Relaxed structures from a DFT study of one K atom on free-standing monolayer 1H-MoS2 with one S vacancy in the upper face

They can include metastable forms and reference structures, such as a clean host or a free molecule. Learned potentials proposed many of the starting structures, and made any amorphous part.

A slab (KMo27S53, net moment 1 μB), relaxed in r2SCAN+rVV10:
81
Lattice="14.2758 8.2421 0 -14.2758 8.2421 0 0 0 17" pbc="T T F"
S 1.599 2.73 5.745
S -1.595 2.775 5.711
S 11.097 8.244 5.739
S 14.273 8.241 5.67
S -11.112 8.263 5.745
S -1.588 13.732 5.74
S 1.605 13.716 5.712
S 4.757 2.747 5.799
S -4.759 2.751 5.783
S -9.5 5.491 5.774
S -6.338 5.498 5.795
S -3.174 5.506 5.786
S 0.006 5.512 5.774
S 3.174 5.489 5.797
S 6.339 5.493 5.806
S 9.512 5.492 5.794
S -7.935 8.247 5.797
S -4.76 8.247 5.807
S 1.592 8.247 5.796
S 4.762 8.239 5.807
S 7.929 8.243 5.795
S -1.588 8.251 5.797
S -6.35 10.986 5.806
S -3.173 10.988 5.795
S 0.003 10.988 5.784
S 3.181 10.983 5.787
S 6.351 10.984 5.796
Mo -1.534 0.95 7.215
Mo 0.057 14.683 7.216
Mo 1.52 0.877 7.264
Mo 0.001 3.649 7.296
Mo 3.159 3.645 7.343
Mo -6.339 3.664 7.348
Mo -3.158 3.66 7.325
Mo -11.115 6.419 7.296
Mo -7.932 6.412 7.346
Mo -1.583 6.411 7.342
Mo 1.586 6.41 7.346
Mo 11.128 6.425 7.313
Mo -9.54 9.157 7.343
Mo 0.004 9.164 7.348
Mo 9.532 9.163 7.33
Mo -1.575 11.917 7.33
Mo 1.591 11.92 7.325
Mo 4.76 11.909 7.342
Mo 6.339 3.66 7.362
Mo -4.754 6.41 7.355
Mo 4.753 6.405 7.363
Mo 7.929 6.415 7.353
Mo -6.353 9.156 7.363
Mo -3.17 9.164 7.361
Mo 3.174 9.163 7.356
Mo 6.351 9.158 7.361
Mo -4.756 11.902 7.353
S 11.215 8.279 8.834
S -1.499 13.816 8.834
S -4.737 2.746 8.89
S -1.531 2.693 8.852
S 1.525 2.667 8.858
S 4.737 2.735 8.908
S -9.54 5.511 8.88
S -6.345 5.494 8.906
S -3.157 5.479 8.899
S 0.002 5.468 8.88
S 3.155 5.475 8.908
S 6.342 5.495 8.915
S 9.535 5.506 8.883
S -11.204 8.229 8.858
S -7.957 8.237 8.907
S -4.758 8.241 8.915
S -1.578 8.239 8.906
S 1.585 8.242 8.906
S 4.757 8.244 8.915
S 7.957 8.248 8.907
S -6.346 10.988 8.915
S -3.154 11.01 8.908
S 0.01 11.01 8.89
S 3.166 11.011 8.899
S 6.346 10.998 8.906
S 1.567 13.812 8.853
K 11.172 6.453 11.33

A slab (KMo27S53, net moment 1 μB), relaxed in r2SCAN+rVV10:
81
Lattice="14.2758 8.2421 0 -14.2758 8.2421 0 0 0 17" pbc="T T F"
S -0.012 0.016 6.084
S -1.605 2.804 6.137
S 1.605 13.726 6.136
S -4.764 2.774 6.215
S 1.595 2.758 6.169
S 4.756 2.769 6.233
S -9.501 5.51 6.204
S -6.342 5.522 6.229
S -3.18 5.53 6.22
S 0.002 5.535 6.207
S 3.175 5.507 6.232
S 6.341 5.512 6.24
S 9.509 5.513 6.216
S -11.109 8.279 6.168
S -7.938 8.272 6.231
S -4.765 8.272 6.24
S -1.591 8.273 6.229
S 1.591 8.265 6.229
S 4.762 8.255 6.24
S 7.93 8.263 6.226
S 11.086 8.264 6.155
S -6.351 11.011 6.24
S -3.174 11.012 6.226
S 0.001 11.006 6.216
S 3.179 10.999 6.22
S 6.35 11.004 6.228
S -1.595 13.746 6.155
Mo -1.549 0.969 7.628
Mo 0.048 14.695 7.629
Mo 1.515 0.894 7.672
Mo -0.006 3.668 7.724
Mo -11.12 6.437 7.722
Mo 11.125 6.446 7.732
Mo -6.342 3.686 7.781
Mo -3.165 3.683 7.758
Mo 3.157 3.663 7.776
Mo 6.338 3.682 7.797
Mo -7.936 6.435 7.778
Mo -4.758 6.435 7.789
Mo -1.587 6.433 7.775
Mo 1.585 6.428 7.779
Mo 4.755 6.423 7.797
Mo 7.937 6.433 7.784
Mo -9.545 9.178 7.776
Mo -6.355 9.182 7.796
Mo -3.172 9.189 7.791
Mo 0.002 9.183 7.782
Mo 3.174 9.179 7.789
Mo 6.352 9.176 7.79
Mo 9.535 9.184 7.76
Mo -4.755 11.933 7.784
Mo -1.574 11.942 7.76
Mo 1.588 11.936 7.758
Mo 4.758 11.927 7.774
S -1.539 2.708 9.279
S 1.515 2.679 9.283
S -4.741 2.765 9.322
S 4.737 2.757 9.341
S -9.545 5.53 9.309
S -6.35 5.518 9.339
S -3.163 5.503 9.332
S -0.003 5.486 9.311
S 3.155 5.494 9.341
S 6.35 5.517 9.349
S 9.552 5.538 9.319
S -11.216 8.246 9.284
S -7.96 8.261 9.34
S -4.76 8.268 9.348
S -1.583 8.263 9.338
S 1.584 8.26 9.34
S 4.761 8.262 9.348
S 7.96 8.268 9.335
S 11.214 8.283 9.263
S -6.342 11.017 9.349
S -3.155 11.036 9.336
S 0.005 11.03 9.323
S 3.165 11.027 9.331
S 6.345 11.016 9.337
S -1.514 13.848 9.261
S 1.558 13.832 9.279
K 14.207 8.226 10.916

A slab (KMo27S53, net moment 1 μB), relaxed in r2SCAN+rVV10:
81
Lattice="14.2758 8.2421 0 -14.2758 8.2421 0 0 0 17" pbc="T T F"
K -12.688 7.334 5.663
S -1.613 2.785 8.132
S 14.244 8.252 8.105
S -1.602 13.731 8.141
S 1.603 13.698 8.133
S 1.591 2.743 8.16
S -4.766 2.76 8.204
S 4.758 2.759 8.219
S -9.501 5.494 8.194
S -6.342 5.506 8.217
S -3.183 5.516 8.207
S -0.003 5.518 8.193
S 3.173 5.493 8.218
S 6.34 5.498 8.227
S 9.507 5.501 8.205
S 1.59 8.246 8.214
S 4.762 8.237 8.226
S 7.927 8.247 8.213
S -11.105 8.273 8.172
S -7.932 8.257 8.218
S -4.765 8.257 8.226
S -1.594 8.256 8.213
S 11.085 8.256 8.151
S -6.351 10.999 8.226
S -3.18 10.997 8.21
S -0.003 10.984 8.198
S 3.183 10.976 8.204
S 6.349 10.987 8.216
Mo -1.556 0.963 9.639
Mo 0.034 14.667 9.626
Mo 1.508 0.898 9.679
Mo -3.167 3.671 9.746
Mo -0.011 3.654 9.713
Mo -11.12 6.419 9.714
Mo 11.123 6.434 9.723
Mo 9.53 9.168 9.748
Mo -1.579 11.926 9.741
Mo 1.588 11.91 9.739
Mo 3.155 3.649 9.761
Mo -6.344 3.671 9.769
Mo 6.338 3.669 9.782
Mo -7.936 6.42 9.765
Mo -4.76 6.421 9.776
Mo -1.59 6.419 9.761
Mo 1.582 6.411 9.765
Mo 4.753 6.407 9.783
Mo 7.935 6.419 9.772
Mo -9.536 9.168 9.761
Mo -6.353 9.168 9.782
Mo -3.173 9.174 9.775
Mo 0 9.166 9.764
Mo 3.173 9.16 9.773
Mo 6.349 9.16 9.777
Mo -4.756 11.92 9.77
Mo 4.757 11.91 9.76
S -4.742 2.749 11.312
S -1.544 2.701 11.276
S 1.512 2.674 11.277
S 4.735 2.743 11.328
S -9.546 5.514 11.298
S -6.351 5.503 11.327
S -3.165 5.49 11.32
S -0.006 5.472 11.299
S 3.152 5.477 11.327
S 6.348 5.501 11.337
S 9.551 5.524 11.309
S -11.212 8.238 11.268
S -7.958 8.248 11.328
S -1.584 8.249 11.324
S 1.581 8.244 11.325
S 4.758 8.245 11.335
S -4.759 8.255 11.335
S 7.957 8.252 11.325
S 11.204 8.27 11.256
S -6.343 11.003 11.335
S -3.156 11.022 11.321
S 0.002 11.015 11.305
S 3.163 11.008 11.317
S 6.343 11 11.325
S -1.52 13.825 11.25
S 1.553 13.807 11.262

A slab (KMo27S53, net moment 1 μB), relaxed in r2SCAN+rVV10:
81
Lattice="14.2758 8.2421 0 -14.2758 8.2421 0 0 0 17" pbc="T T F"
K 12.662 9.143 5.661
S -1.6 2.783 8.134
S -1.59 13.708 8.148
S 1.602 13.693 8.134
S 0.005 16.456 8.107
S 1.601 2.72 8.163
S -6.345 5.49 8.216
S -3.181 5.502 8.207
S 0.007 5.504 8.196
S 3.178 5.479 8.219
S 6.342 5.478 8.229
S -11.108 8.247 8.166
S -7.937 8.236 8.22
S -4.766 8.238 8.228
S -1.589 8.238 8.217
S 1.593 8.234 8.218
S 4.761 8.223 8.228
S 7.923 8.226 8.213
S 11.077 8.219 8.152
S -9.516 10.976 8.221
S -6.352 10.975 8.229
S -3.178 10.973 8.213
S 0.003 10.97 8.204
S 3.18 10.967 8.209
S 6.345 10.972 8.215
S 9.509 10.984 8.199
S -4.767 13.714 8.207
S 4.77 13.72 8.197
Mo -1.552 0.937 9.627
Mo 0.044 14.649 9.638
Mo 0.003 3.638 9.715
Mo -3.168 3.653 9.742
Mo -12.747 9.108 9.681
Mo 9.528 9.15 9.744
Mo -1.577 11.904 9.745
Mo 1.59 11.902 9.747
Mo -3.149 14.643 9.725
Mo 3.153 14.647 9.718
Mo 3.16 3.633 9.761
Mo -7.937 6.4 9.768
Mo -4.76 6.401 9.776
Mo -1.585 6.399 9.762
Mo 1.588 6.397 9.767
Mo 4.756 6.391 9.784
Mo 7.938 6.398 9.773
Mo -9.541 9.143 9.765
Mo -6.355 9.146 9.785
Mo 0.003 9.149 9.769
Mo 3.175 9.148 9.778
Mo 6.35 9.143 9.777
Mo -3.172 9.152 9.778
Mo -7.937 11.889 9.785
Mo -4.757 11.895 9.773
Mo 4.757 11.894 9.763
Mo 7.933 11.895 9.764
S 11.21 8.248 11.246
S -1.539 2.677 11.264
S 1.525 2.654 11.275
S -6.35 5.481 11.326
S -3.163 5.468 11.319
S 0.001 5.454 11.301
S 3.158 5.461 11.329
S 6.351 5.483 11.338
S -11.207 8.215 11.28
S -7.959 8.226 11.331
S -4.76 8.232 11.337
S -1.582 8.229 11.326
S 1.585 8.229 11.329
S 4.762 8.23 11.337
S 7.96 8.234 11.323
S -9.54 10.966 11.329
S -6.343 10.98 11.339
S -3.155 10.998 11.324
S 0.003 10.997 11.311
S 3.165 10.995 11.322
S 6.346 10.983 11.325
S 9.536 10.972 11.307
S -4.724 13.741 11.311
S 4.73 13.739 11.302
S -1.518 13.8 11.256
S 1.557 13.794 11.276

A slab (KMo27S53, net moment 1 μB), relaxed in r2SCAN+rVV10:
81
Lattice="14.2758 8.2421 0 -14.2758 8.2421 0 0 0 17" pbc="T T F"
K 12.649 7.311 5.667
S -1.599 2.777 8.125
S -14.265 8.244 8.101
S -1.588 13.708 8.15
S 1.61 13.704 8.124
S 1.606 2.733 8.159
S -4.764 2.755 8.199
S -9.497 5.488 8.191
S -6.338 5.498 8.213
S -3.175 5.505 8.204
S 0.008 5.507 8.192
S 3.18 5.486 8.215
S 6.343 5.488 8.223
S -7.93 8.245 8.215
S -4.761 8.243 8.223
S -1.586 8.243 8.212
S 1.596 8.239 8.213
S 4.763 8.233 8.223
S 7.924 8.239 8.209
S 11.08 8.249 8.151
S -11.101 8.259 8.159
S -9.512 10.988 8.216
S -6.347 10.984 8.223
S -3.175 10.978 8.208
S 0.008 10.974 8.198
S 3.184 10.975 8.203
S 6.351 10.982 8.212
S -4.765 13.728 8.2
Mo -1.546 0.951 9.629
Mo 0.056 14.664 9.628
Mo 0.002 3.642 9.711
Mo -3.159 3.658 9.74
Mo -12.741 9.123 9.676
Mo 9.527 9.162 9.742
Mo -1.573 11.906 9.74
Mo 1.592 11.912 9.739
Mo -3.15 14.661 9.72
Mo 3.16 14.658 9.71
Mo 3.164 3.643 9.758
Mo -6.339 3.663 9.764
Mo -7.931 6.41 9.763
Mo -4.753 6.408 9.773
Mo -1.581 6.406 9.759
Mo 1.59 6.403 9.763
Mo 4.758 6.401 9.779
Mo 7.939 6.409 9.767
Mo -9.535 9.154 9.758
Mo -6.349 9.155 9.779
Mo -3.168 9.159 9.773
Mo 0.007 9.156 9.763
Mo 3.177 9.156 9.772
Mo 6.351 9.154 9.773
Mo -7.932 11.9 9.779
Mo -4.751 11.906 9.766
Mo 4.761 11.905 9.758
S 11.209 8.261 11.244
S -1.513 13.812 11.242
S -4.737 2.74 11.306
S -1.534 2.685 11.268
S 1.529 2.664 11.273
S -9.541 5.508 11.296
S -6.345 5.492 11.325
S -3.157 5.475 11.316
S 0.004 5.46 11.296
S 3.161 5.471 11.325
S 6.353 5.493 11.333
S -11.2 8.226 11.273
S -7.953 8.237 11.326
S -4.755 8.24 11.332
S -1.577 8.236 11.322
S 1.588 8.236 11.324
S 4.762 8.239 11.332
S 7.959 8.244 11.32
S -9.534 10.975 11.325
S -6.338 10.991 11.332
S -3.152 11.006 11.319
S 0.009 11.005 11.305
S 3.167 11.006 11.315
S 6.347 10.993 11.322
S -4.721 13.754 11.303
S 1.562 13.806 11.267

A slab (KMo27S53, net moment 1 μB), relaxed in r2SCAN+rVV10:
81
Lattice="14.2758 8.2421 0 -14.2758 8.2421 0 0 0 17" pbc="T T F"
K 0 1.832 5.663
S -1.618 2.787 8.134
S 11.083 8.237 8.141
S 1.598 13.7 8.132
S -0.014 16.458 8.106
S 1.605 2.735 8.172
S -6.346 5.501 8.214
S -3.185 5.516 8.205
S 0.001 5.514 8.194
S 3.178 5.492 8.218
S 6.343 5.49 8.226
S -7.938 8.248 8.217
S 1.591 8.244 8.217
S 4.762 8.235 8.226
S 7.927 8.237 8.21
S -11.111 8.253 8.159
S -4.767 8.253 8.226
S -1.592 8.252 8.216
S -9.514 10.989 8.219
S -6.35 10.989 8.227
S -3.177 10.989 8.214
S 0 10.982 8.205
S 3.179 10.975 8.208
S 6.346 10.981 8.213
S 9.504 10.995 8.198
S -4.764 13.73 8.205
S -1.589 13.72 8.152
S 4.771 13.727 8.193
Mo -1.564 0.943 9.626
Mo 0.05 14.661 9.64
Mo -0.007 3.649 9.715
Mo -3.174 3.668 9.739
Mo -12.75 9.104 9.679
Mo 9.532 9.159 9.741
Mo -1.578 11.917 9.748
Mo 1.589 11.911 9.747
Mo -3.149 14.664 9.723
Mo 3.153 14.653 9.713
Mo 3.165 3.647 9.761
Mo -6.345 3.664 9.764
Mo 6.34 3.659 9.782
Mo -7.939 6.412 9.765
Mo -4.763 6.415 9.774
Mo -1.59 6.412 9.76
Mo 1.586 6.406 9.766
Mo 4.757 6.403 9.782
Mo 7.938 6.41 9.77
Mo -9.544 9.154 9.76
Mo -6.357 9.16 9.782
Mo -3.175 9.166 9.778
Mo 0.001 9.16 9.769
Mo 3.175 9.157 9.776
Mo 6.352 9.154 9.775
Mo -4.756 11.91 9.772
Mo 4.757 11.903 9.761
S -4.743 2.741 11.305
S -1.549 2.689 11.262
S 1.522 2.66 11.267
S 4.737 2.734 11.327
S -6.352 5.494 11.325
S -3.168 5.482 11.317
S -0.004 5.465 11.298
S 3.158 5.473 11.328
S 6.351 5.495 11.335
S 9.553 5.514 11.309
S -11.21 8.22 11.278
S -7.962 8.239 11.327
S -4.763 8.246 11.335
S -1.585 8.24 11.326
S 1.584 8.238 11.328
S 4.763 8.24 11.335
S 7.961 8.245 11.321
S 11.206 8.26 11.251
S -6.344 10.994 11.337
S -3.158 11.012 11.325
S 0.004 11.008 11.312
S 3.166 11.004 11.321
S 6.346 10.993 11.324
S 4.73 13.748 11.299
S -1.517 13.816 11.256
S 1.561 13.802 11.277
